Relaxed structures: Pm-3n Nb3Au(100) on Cmcm Zr3AlN(021)

4 cells of Nb3Au(100) on 3 of Zr3AlN(021), with [001] along [100]; the film is strained by +2.6% and −3.1% in the plane and +0.4% along its normal. The learned potential PET-MAD placed the film on the substrate, for up to three pairs of terminations. DFT then relaxed up to 6 Å on each side of the interface, with the rest of the substrate held and the rest of the film rigid, and the same atoms of each slab alone.

The interface (18 Al, 20 Au, 18 N, 60 Nb and 54 Zr atoms), relaxed in r2SCAN+rVV10:
170
Lattice="-10.0835 0 0 -5.0417 -10.6726 0 0 0 40.32" pbc="T T F"
Zr -8.405 -2.834 7.305
Zr -5.044 -2.834 7.305
Zr -1.683 -2.834 7.305
Zr -13.448 -8.222 7.371
Zr -10.087 -8.222 7.371
Zr -6.725 -8.222 7.371
Al -11.765 -5.821 7.415
Al -8.404 -5.821 7.415
Al -5.043 -5.821 7.415
Zr -10.088 -0.255 8.006
Zr -6.727 -0.255 8.006
Zr -3.365 -0.255 8.006
N -10.087 -2.453 8.683
N -6.726 -2.453 8.683
N -3.365 -2.453 8.683
Zr -10.084 -4.587 9.472
Zr -6.723 -4.587 9.472
Zr -3.361 -4.587 9.472
Al -13.443 -9.638 9.91
Al -10.082 -9.638 9.91
Al -6.721 -9.638 9.91
Zr -11.763 -7.326 9.991
Zr -8.402 -7.326 9.991
Zr -5.041 -7.326 9.991
Zr -8.407 -1.948 10.13
Zr -5.046 -1.948 10.13
Zr -1.684 -1.948 10.13
N -10.084 -6.224 11.097
N -6.723 -6.224 11.097
N -3.362 -6.224 11.097
Zr -11.764 -10.473 12.076
Zr -8.403 -10.473 12.076
Zr -5.042 -10.473 12.076
Zr -11.764 -5.114 12.113
Zr -8.403 -5.114 12.113
Zr -5.042 -5.114 12.113
Al -10.084 -2.76 12.329
Al -6.722 -2.76 12.329
Al -3.361 -2.76 12.329
Zr -13.445 -7.835 12.737
Zr -10.084 -7.835 12.737
Zr -6.722 -7.835 12.737
N -13.445 -10.005 13.513
N -10.084 -10.005 13.513
N -6.722 -10.005 13.513
Zr -8.403 -1.502 14.29
Zr -5.042 -1.502 14.29
Zr -1.681 -1.502 14.29
Al -11.764 -6.577 14.697
Al -8.403 -6.577 14.697
Al -5.042 -6.577 14.697
Zr -10.084 -4.224 14.914
Zr -6.722 -4.224 14.914
Zr -3.361 -4.224 14.914
Zr -11.764 -9.536 14.95
Zr -8.403 -9.536 14.95
Zr -5.042 -9.536 14.95
N -8.406 -3.13 15.925
N -5.039 -3.128 15.925
N -1.681 -3.132 15.982
Zr -6.724 -1.924 16.809
Zr -13.46 -7.271 16.915
Zr -10.069 -7.27 16.917
Zr -6.722 -7.382 16.952
Zr -10.089 -2.064 17.022
Zr -3.356 -2.063 17.021
Al -13.565 -10.373 17.1
Al -9.966 -10.372 17.099
Al -6.72 -10.379 17.189
Zr -8.389 -4.779 17.538
Zr -5.054 -4.779 17.536
Zr -11.764 -4.608 17.848
N -8.408 -6.882 18.43
N -5.036 -6.882 18.427
N -11.765 -6.804 18.36
Zr -11.766 -9.05 18.657
Zr -8.428 -9.075 19.07
Zr -5.014 -9.075 19.076
Al -6.721 -3.251 19.116
Zr -10.131 -6.566 19.915
Zr -3.312 -6.56 19.91
Zr -6.719 -6.487 19.881
Zr -1.68 -1.255 19.913
Zr -8.399 -1.014 19.922
Zr -5.041 -1.022 19.919
Al -9.478 -3.71 19.989
Al -3.981 -3.719 19.995
N -11.754 -10.553 20.138
N -8.3 -10.586 20.645
N -5.152 -10.589 20.653
Nb -6.722 -9.326 21.437
Nb -11.772 -3.98 21.45
Nb -11.775 -9.111 21.495
Nb -6.727 -3.865 21.537
Au -11.773 -6.562 22.547
Nb -14.411 -10.563 22.594
Nb -9.097 -10.569 22.595
Nb -9.229 -5.182 22.636
Nb -4.253 -5.185 22.639
Nb -9.247 -2.605 22.677
Nb -4.227 -2.616 22.679
Au -6.722 -1.179 22.716
Nb -9.244 -7.87 22.763
Nb -4.212 -7.861 22.754
Au -6.738 -6.585 22.79
Au -1.684 -1.423 22.926
Nb -6.712 -9.274 24.029
Nb -11.749 -9.241 24.023
Nb -11.804 -4.065 24.013
Nb -6.76 -3.891 24.056
Nb -10.507 -6.682 25.218
Nb -13.041 -6.561 25.23
Au -14.231 -9.296 25.306
Au -9.192 -9.29 25.312
Au -4.269 -3.953 25.313
Au -9.322 -3.941 25.312
Nb -7.994 -1.352 25.283
Nb -5.47 -1.188 25.296
Nb -5.465 -6.703 25.358
Nb -8.004 -6.529 25.368
Nb -2.975 -1.355 25.39
Nb -10.495 -1.189 25.391
Nb -11.751 -9.28 26.653
Nb -6.714 -9.294 26.666
Nb -11.8 -3.923 26.653
Nb -6.756 -3.943 26.674
Nb -14.298 -10.607 27.917
Nb -9.256 -10.607 27.917
Nb -9.253 -7.955 27.917
Nb -4.211 -7.955 27.917
Au -11.774 -6.612 27.919
Au -6.732 -6.612 27.919
Nb -9.256 -5.271 27.917
Nb -4.214 -5.271 27.917
Nb -9.253 -2.619 27.917
Nb -4.211 -2.619 27.917
Au -6.732 -1.276 27.919
Au -1.691 -1.276 27.919
Nb -11.772 -9.28 29.236
Nb -6.73 -9.28 29.236
Nb -11.772 -3.944 29.236
Nb -6.73 -3.944 29.236
Au -14.291 -9.289 30.457
Au -9.249 -9.289 30.457
Nb -13.046 -6.617 30.528
Nb -10.5 -6.619 30.529
Nb -8.004 -6.617 30.528
Nb -5.458 -6.619 30.529
Au -9.249 -3.952 30.457
Au -4.207 -3.952 30.457
Nb -10.5 -1.283 30.529
Nb -8.004 -1.28 30.528
Nb -5.458 -1.283 30.529
Nb -2.962 -1.28 30.528
Nb -11.77 -9.279 31.933
Nb -6.728 -9.279 31.933
Nb -11.77 -3.943 31.933
Nb -6.728 -3.943 31.933
Nb -14.296 -10.549 32.965
Nb -9.254 -10.549 32.965
Nb -9.252 -8.01 32.964
Nb -4.21 -8.01 32.964
Nb -9.254 -5.213 32.965
Nb -4.213 -5.213 32.965
Nb -9.252 -2.674 32.964
Nb -4.21 -2.674 32.964
Au -11.771 -6.614 33.082
Au -6.729 -6.614 33.082
Au -6.729 -1.278 33.082
Au -1.687 -1.278 33.082

The strained slab of Pm-3n Nb3Au(100) alone (20 Au and 60 Nb atoms), relaxed in r2SCAN+rVV10:
80
Lattice="-10.0835 0 0 -5.0417 -10.6726 0 0 0 25.6" pbc="T T F"
Nb -11.769 -9.281 7.018
Nb -6.722 -9.279 7.018
Nb -11.775 -3.943 7.018
Nb -6.716 -3.942 7.018
Au -11.765 -6.612 7.981
Au -6.724 -6.609 7.982
Au -6.724 -1.274 7.979
Au -1.682 -1.274 7.982
Nb -14.276 -10.555 8.269
Nb -9.236 -10.552 8.263
Nb -9.253 -8 8.267
Nb -4.214 -8.002 8.263
Nb -9.236 -5.217 8.266
Nb -4.191 -5.218 8.266
Nb -9.255 -2.666 8.264
Nb -4.213 -2.663 8.267
Nb -11.766 -9.277 9.447
Nb -6.725 -9.276 9.447
Nb -11.764 -3.941 9.448
Nb -6.726 -3.943 9.447
Nb -13.042 -6.613 10.725
Nb -10.489 -6.605 10.727
Nb -8 -6.612 10.727
Nb -5.447 -6.605 10.725
Nb -10.489 -1.267 10.727
Nb -8.001 -1.278 10.726
Nb -5.447 -1.267 10.725
Nb -2.959 -1.277 10.726
Au -14.286 -9.276 10.847
Au -9.245 -9.277 10.848
Au -9.246 -3.94 10.848
Au -4.204 -3.941 10.847
Nb -11.767 -9.275 12.155
Nb -6.724 -9.275 12.155
Nb -11.768 -3.939 12.155
Nb -6.724 -3.939 12.155
Nb -14.289 -10.602 13.375
Nb -9.248 -10.602 13.375
Nb -9.245 -7.949 13.374
Nb -4.203 -7.949 13.374
Au -11.766 -6.606 13.377
Au -6.724 -6.606 13.377
Nb -9.248 -5.266 13.375
Nb -4.206 -5.266 13.375
Nb -9.245 -2.613 13.374
Nb -4.203 -2.613 13.374
Au -6.724 -1.27 13.377
Au -1.682 -1.27 13.377
Nb -11.763 -9.274 14.693
Nb -6.722 -9.274 14.693
Nb -11.763 -3.938 14.693
Nb -6.722 -3.938 14.693
Au -14.283 -9.283 15.914
Au -9.241 -9.283 15.914
Au -9.241 -3.947 15.914
Au -4.199 -3.947 15.914
Nb -13.038 -6.611 15.986
Nb -10.492 -6.614 15.986
Nb -7.996 -6.611 15.986
Nb -5.45 -6.614 15.986
Nb -10.492 -1.277 15.986
Nb -7.996 -1.275 15.986
Nb -5.45 -1.277 15.986
Nb -2.954 -1.275 15.986
Nb -11.761 -9.274 17.391
Nb -6.72 -9.274 17.391
Nb -11.761 -3.937 17.391
Nb -6.72 -3.937 17.391
Nb -14.288 -10.544 18.423
Nb -9.246 -10.544 18.423
Nb -9.244 -8.004 18.421
Nb -4.202 -8.004 18.421
Nb -9.246 -5.207 18.423
Nb -4.204 -5.207 18.423
Nb -9.244 -2.668 18.421
Nb -4.202 -2.668 18.421
Au -11.762 -6.609 18.54
Au -6.721 -6.609 18.54
Au -6.721 -1.272 18.54
Au -1.679 -1.272 18.54

The interface (18 Al, 20 Au, 18 N, 60 Nb and 54 Zr atoms), relaxed in r2SCAN+rVV10:
170
Lattice="-10.0835 0 0 -5.0417 -10.6726 0 0 0 40.32" pbc="T T F"
N -10.085 -2.769 6.772
N -6.724 -2.769 6.772
N -3.363 -2.769 6.772
Zr -10.089 -4.759 7.186
Zr -6.728 -4.759 7.186
Zr -3.367 -4.759 7.186
Al -13.444 -9.707 7.588
Al -10.083 -9.707 7.588
Al -6.722 -9.707 7.588
Zr -8.404 -2.063 7.692
Zr -5.042 -2.063 7.692
Zr -1.681 -2.063 7.692
Zr -11.764 -7.376 7.937
Zr -8.403 -7.376 7.937
Zr -5.042 -7.376 7.937
N -10.087 -6.25 8.909
N -6.726 -6.25 8.909
N -3.364 -6.25 8.909
Zr -11.764 -10.46 9.841
Zr -8.403 -10.46 9.841
Zr -5.042 -10.46 9.841
Zr -11.767 -5.091 9.874
Zr -8.406 -5.091 9.874
Zr -5.045 -5.091 9.874
Al -10.085 -2.75 10.088
Al -6.724 -2.75 10.088
Al -3.363 -2.75 10.088
Zr -13.444 -7.829 10.548
Zr -10.083 -7.829 10.548
Zr -6.722 -7.829 10.548
N -13.445 -10.014 11.28
N -10.084 -10.014 11.28
N -6.723 -10.014 11.28
Zr -8.403 -1.502 12.062
Zr -5.042 -1.502 12.062
Zr -1.681 -1.502 12.062
Al -11.764 -6.577 12.47
Al -8.403 -6.577 12.47
Al -5.042 -6.577 12.47
Zr -11.764 -9.536 12.723
Zr -8.403 -9.536 12.723
Zr -5.042 -9.536 12.723
Zr -10.084 -4.224 12.686
Zr -6.722 -4.224 12.686
Zr -3.361 -4.224 12.686
N -8.403 -3.112 13.711
N -5.042 -3.112 13.711
N -1.681 -3.112 13.711
Zr -13.445 -7.361 14.699
Zr -10.084 -7.361 14.699
Zr -6.722 -7.361 14.699
Zr -10.084 -2.001 14.736
Zr -6.722 -2.001 14.736
Zr -3.361 -2.001 14.736
Al -13.445 -10.32 14.952
Al -10.084 -10.32 14.952
Al -6.722 -10.32 14.952
Zr -11.749 -4.735 15.366
Zr -8.421 -4.734 15.37
Zr -5.041 -4.716 15.39
N -5.042 -6.879 16.147
N -11.756 -6.907 16.163
N -8.413 -6.909 16.165
Zr -11.758 -9.085 16.907
Zr -8.408 -9.088 16.91
Zr -5.039 -9.044 16.916
Al -10.09 -3.512 17.398
Al -6.768 -3.497 17.364
Al -3.307 -3.496 17.365
Zr -8.388 -1.106 17.413
Zr -1.696 -1.098 17.414
Zr -5.042 -1.172 17.453
Zr -6.752 -6.445 17.636
Zr -3.332 -6.441 17.632
Zr -10.083 -6.462 17.663
N -5.039 -10.63 18.47
N -6.734 -0.069 18.495
N -3.349 -0.064 18.497
Zr -10.085 -9.714 19.514
Zr -5.036 -4.293 19.482
Zr -13.44 -9.673 19.628
Zr -6.72 -9.67 19.635
Zr -11.788 -4.334 19.622
Zr -8.385 -4.345 19.602
Al -5.031 -7.217 19.787
Zr -10.082 -1.661 19.839
Al -11.865 -7.237 20.055
Al -8.304 -7.235 20.055
Zr -6.805 -1.744 20.081
Zr -3.29 -1.724 20.087
Nb -6.37 -5.722 21.82
Nb -3.687 -5.724 21.832
Au -5.03 -8.496 21.932
Au -10.067 -8.159 21.858
Au -10.054 -3.172 22.03
Au -5.028 -2.995 22.065
Nb -8.788 -0.428 22.242
Nb -1.266 -0.446 22.235
Nb -6.268 -0.113 22.248
Nb -11.315 -5.645 22.275
Nb -8.809 -5.642 22.286
Nb -3.771 -0.076 22.261
Nb -12.604 -8.29 23.202
Nb -7.526 -8.277 23.208
Nb -2.524 -2.986 23.242
Nb -7.517 -2.979 23.257
Nb -5.023 -6.993 24.422
Nb -10.069 -9.554 24.545
Nb -5.008 -9.586 24.65
Nb -10.066 -6.961 24.649
Nb -5.025 -4.295 24.635
Nb -10.066 -1.683 24.576
Au -12.642 -5.62 24.679
Au -7.483 -5.626 24.683
Nb -5.01 -1.656 24.707
Au -7.536 -0.302 24.734
Au -2.494 -0.284 24.734
Nb -10.058 -4.299 24.763
Nb -12.581 -8.293 25.904
Nb -7.543 -8.29 25.906
Nb -7.539 -2.955 25.886
Nb -2.505 -2.951 25.88
Au -10.064 -8.281 27.246
Au -5.022 -8.281 27.246
Nb -11.315 -5.613 27.25
Nb -8.806 -5.614 27.249
Nb -6.273 -5.613 27.25
Nb -3.764 -5.614 27.249
Au -10.064 -2.945 27.246
Au -5.022 -2.945 27.246
Nb -8.806 -0.278 27.249
Nb -6.273 -0.277 27.25
Nb -3.764 -0.278 27.249
Nb -1.231 -0.277 27.25
Nb -12.585 -8.279 28.569
Nb -7.544 -8.279 28.569
Nb -7.544 -2.943 28.569
Nb -2.502 -2.943 28.569
Au -12.583 -5.614 29.816
Au -7.541 -5.614 29.816
Au -7.541 -0.277 29.816
Au -2.499 -0.277 29.816
Nb -10.063 -9.604 29.885
Nb -5.021 -9.604 29.885
Nb -10.063 -6.955 29.89
Nb -5.021 -6.955 29.89
Nb -10.063 -4.268 29.885
Nb -5.021 -4.268 29.885
Nb -10.063 -1.618 29.89
Nb -5.021 -1.618 29.89
Nb -12.579 -8.283 31.162
Nb -7.537 -8.283 31.162
Nb -7.537 -2.947 31.162
Nb -2.495 -2.947 31.162
Nb -11.351 -5.615 32.385
Nb -8.765 -5.612 32.393
Nb -6.309 -5.615 32.385
Nb -3.723 -5.612 32.393
Nb -8.765 -0.276 32.393
Nb -6.309 -0.279 32.385
Nb -3.723 -0.276 32.393
Nb -1.267 -0.279 32.385
Au -10.057 -8.281 32.58
Au -5.016 -8.281 32.58
Au -10.057 -2.945 32.58
Au -5.016 -2.945 32.58
Nb -12.581 -8.285 33.606
Nb -7.539 -8.285 33.606
Nb -7.539 -2.949 33.606
Nb -2.497 -2.949 33.606

The strained slab of Pm-3n Nb3Au(100) alone (20 Au and 60 Nb atoms), relaxed in r2SCAN+rVV10:
80
Lattice="-10.0835 0 0 -5.0417 -10.6726 0 0 0 25.6" pbc="T T F"
Au -9.967 -8.297 6.974
Au -4.925 -8.303 6.976
Au -10.134 -2.966 6.975
Au -5.094 -2.959 6.976
Nb -11.298 -5.857 7.196
Nb -6.254 -5.865 7.199
Nb -8.805 -5.407 7.192
Nb -3.764 -5.397 7.195
Nb -8.799 -0.52 7.189
Nb -3.758 -0.513 7.189
Nb -6.264 -0.07 7.189
Nb -1.221 -0.076 7.19
Nb -12.588 -8.305 8.291
Nb -7.547 -8.307 8.291
Nb -7.514 -2.964 8.291
Nb -2.472 -2.96 8.29
Nb -10.048 -9.647 9.604
Nb -5.005 -9.648 9.606
Nb -10.063 -6.953 9.611
Nb -5.021 -6.953 9.611
Nb -10.042 -4.31 9.613
Nb -5.001 -4.309 9.613
Nb -10.059 -1.616 9.603
Nb -5.016 -1.615 9.605
Au -12.574 -5.632 9.689
Au -7.532 -5.633 9.689
Au -7.532 -0.297 9.693
Au -2.491 -0.295 9.694
Nb -12.568 -8.301 10.898
Nb -7.525 -8.3 10.899
Nb -7.541 -2.963 10.898
Nb -2.5 -2.963 10.899
Au -10.056 -8.298 12.221
Au -5.014 -8.298 12.221
Nb -11.307 -5.63 12.224
Nb -8.798 -5.631 12.224
Nb -6.265 -5.63 12.224
Nb -3.756 -5.631 12.224
Au -10.056 -2.962 12.221
Au -5.014 -2.962 12.221
Nb -8.798 -0.295 12.224
Nb -6.265 -0.294 12.224
Nb -3.756 -0.295 12.224
Nb -1.223 -0.294 12.224
Nb -12.577 -8.296 13.544
Nb -7.536 -8.296 13.544
Nb -7.536 -2.96 13.544
Nb -2.494 -2.96 13.544
Au -12.575 -5.63 14.791
Au -7.533 -5.63 14.791
Au -7.533 -0.294 14.791
Au -2.491 -0.294 14.791
Nb -10.055 -9.621 14.86
Nb -5.013 -9.621 14.86
Nb -10.055 -6.972 14.864
Nb -5.013 -6.972 14.864
Nb -10.055 -4.285 14.86
Nb -5.013 -4.285 14.86
Nb -10.055 -1.635 14.864
Nb -5.013 -1.635 14.864
Nb -12.57 -8.3 16.136
Nb -7.529 -8.3 16.136
Nb -7.529 -2.964 16.136
Nb -2.487 -2.964 16.136
Nb -11.343 -5.632 17.36
Nb -8.757 -5.629 17.367
Nb -6.301 -5.632 17.36
Nb -3.715 -5.629 17.367
Nb -8.757 -0.293 17.367
Nb -6.301 -0.295 17.36
Nb -3.715 -0.293 17.367
Nb -1.259 -0.295 17.36
Au -10.05 -8.298 17.555
Au -5.008 -8.298 17.555
Au -10.05 -2.961 17.555
Au -5.008 -2.961 17.555
Nb -12.573 -8.302 18.58
Nb -7.531 -8.302 18.58
Nb -7.531 -2.966 18.58
Nb -2.489 -2.966 18.58

The interface (18 Al, 20 Au, 18 N, 60 Nb and 54 Zr atoms), relaxed in r2SCAN+rVV10:
170
Lattice="-10.0835 0 0 -5.0417 -10.6726 0 0 0 40.32" pbc="T T F"
N -10.085 -2.769 6.962
N -6.724 -2.769 6.962
N -3.363 -2.769 6.962
Zr -10.089 -4.759 7.376
Zr -6.728 -4.759 7.376
Zr -3.367 -4.759 7.376
Al -13.444 -9.707 7.779
Al -10.083 -9.707 7.779
Al -6.722 -9.707 7.779
Zr -8.404 -2.063 7.882
Zr -5.042 -2.063 7.882
Zr -1.681 -2.063 7.882
Zr -11.764 -7.376 8.127
Zr -8.403 -7.376 8.127
Zr -5.042 -7.376 8.127
N -10.087 -6.25 9.099
N -6.726 -6.25 9.099
N -3.364 -6.25 9.099
Zr -11.764 -10.46 10.031
Zr -8.403 -10.46 10.031
Zr -5.042 -10.46 10.031
Zr -11.767 -5.091 10.064
Zr -8.406 -5.091 10.064
Zr -5.045 -5.091 10.064
Al -10.085 -2.75 10.278
Al -6.724 -2.75 10.278
Al -3.363 -2.75 10.278
Zr -13.444 -7.829 10.738
Zr -10.083 -7.829 10.738
Zr -6.722 -7.829 10.738
N -13.445 -10.014 11.47
N -10.084 -10.014 11.47
N -6.723 -10.014 11.47
Zr -8.403 -1.502 12.252
Zr -5.042 -1.502 12.252
Zr -1.681 -1.502 12.252
Al -11.764 -6.577 12.66
Al -8.403 -6.577 12.66
Al -5.042 -6.577 12.66
Zr -11.764 -9.536 12.913
Zr -8.403 -9.536 12.913
Zr -5.042 -9.536 12.913
Zr -10.084 -4.224 12.876
Zr -6.722 -4.224 12.876
Zr -3.361 -4.224 12.876
N -8.403 -3.112 13.901
N -5.042 -3.112 13.901
N -1.681 -3.112 13.901
Zr -13.445 -7.361 14.889
Zr -10.084 -7.361 14.889
Zr -6.722 -7.361 14.889
Zr -10.084 -2.001 14.926
Zr -6.722 -2.001 14.926
Zr -3.361 -2.001 14.926
Al -13.445 -10.32 15.142
Al -10.084 -10.32 15.142
Al -6.722 -10.32 15.142
Zr -11.821 -4.749 15.557
Zr -8.399 -4.719 15.614
Zr -5.006 -4.745 15.573
N -11.783 -6.894 16.376
N -8.394 -6.893 16.394
N -5.044 -6.888 16.397
Zr -11.722 -9.081 16.988
Zr -5.086 -9.077 16.993
Zr -8.413 -9.068 17.052
Al -10.249 -3.438 17.402
Al -6.576 -3.452 17.491
Zr -8.417 -1.156 17.642
Al -3.377 -3.488 17.696
Zr -5.02 -1.055 17.709
Zr -1.698 -1.072 17.722
Zr -10.105 -6.474 17.846
Zr -6.724 -6.469 17.9
Zr -3.355 -6.477 17.897
N -11.753 -10.636 18.627
N -8.412 -10.597 18.733
N -5.07 -10.629 18.674
Zr -13.457 -9.38 19.389
Zr -8.498 -4.115 19.372
Zr -6.733 -9.4 19.696
Zr -10.15 -9.485 19.826
Zr -11.487 -4.176 19.853
Zr -5.294 -4.172 19.987
Zr -6.819 -1.458 20.333
Zr -3.361 -1.55 20.39
Zr -9.908 -1.339 20.408
Al -11.836 -7.049 20.527
Al -4.61 -6.969 20.607
Al -8.797 -6.883 20.6
Nb -3.134 -4.437 21.797
Nb -7.949 -4.173 21.799
Nb -12.972 -9.576 21.854
Nb -8.126 -9.575 22.005
Nb -5.639 -8.279 22.947
Nb -10.546 -8.239 22.932
Nb -10.654 -5.541 22.936
Nb -10.704 -2.978 22.874
Nb -5.575 -2.924 22.923
Au -8.151 -1.568 22.94
Nb -5.539 -0.219 22.884
Nb -5.564 -5.593 23.005
Au -13.137 -7.008 23.054
Au -8.087 -6.822 23.087
Nb -0.594 -0.248 23.129
Au -3.08 -1.643 23.204
Nb -13.181 -9.649 24.338
Nb -3.099 -4.304 24.35
Nb -8.18 -4.188 24.298
Nb -8.102 -9.536 24.411
Au -10.621 -9.582 25.591
Nb -11.894 -6.966 25.613
Nb -9.399 -6.813 25.642
Nb -4.349 -6.844 25.585
Au -10.71 -4.199 25.6
Au -5.667 -4.239 25.605
Nb -9.376 -1.611 25.591
Nb -6.887 -1.549 25.566
Au -5.555 -9.517 25.661
Nb -6.858 -6.941 25.657
Nb -4.385 -1.635 25.701
Nb -1.803 -1.478 25.7
Nb -13.144 -9.563 27.001
Nb -8.131 -9.576 27.015
Nb -8.155 -4.215 26.99
Nb -3.109 -4.227 26.974
Nb -10.649 -8.235 28.233
Nb -5.607 -8.235 28.233
Au -13.17 -6.892 28.236
Au -8.129 -6.892 28.236
Nb -10.652 -5.551 28.233
Nb -5.61 -5.551 28.233
Nb -10.649 -2.898 28.233
Nb -5.607 -2.898 28.233
Au -8.129 -1.556 28.236
Au -3.087 -1.556 28.236
Nb -5.61 -0.215 28.233
Nb -0.569 -0.215 28.233
Nb -13.168 -9.56 29.552
Nb -8.126 -9.56 29.552
Nb -8.126 -4.223 29.552
Nb -3.084 -4.223 29.552
Au -10.645 -9.569 30.773
Au -5.604 -9.569 30.773
Nb -11.896 -6.899 30.845
Nb -9.4 -6.896 30.844
Nb -6.854 -6.899 30.845
Nb -4.359 -6.896 30.844
Au -10.645 -4.232 30.773
Au -5.604 -4.232 30.773
Nb -9.4 -1.56 30.844
Nb -6.854 -1.563 30.845
Nb -4.359 -1.56 30.844
Nb -1.812 -1.563 30.845
Nb -13.166 -9.559 32.249
Nb -8.124 -9.559 32.249
Nb -8.124 -4.223 32.249
Nb -3.082 -4.223 32.249
Nb -10.648 -8.29 33.28
Nb -5.606 -8.29 33.28
Nb -10.65 -5.493 33.282
Nb -5.609 -5.493 33.282
Nb -10.648 -2.953 33.28
Nb -5.606 -2.953 33.28
Nb -5.609 -0.156 33.282
Nb -0.567 -0.156 33.282
Au -13.167 -6.894 33.398
Au -8.125 -6.894 33.398
Au -8.125 -1.558 33.398
Au -3.083 -1.558 33.398
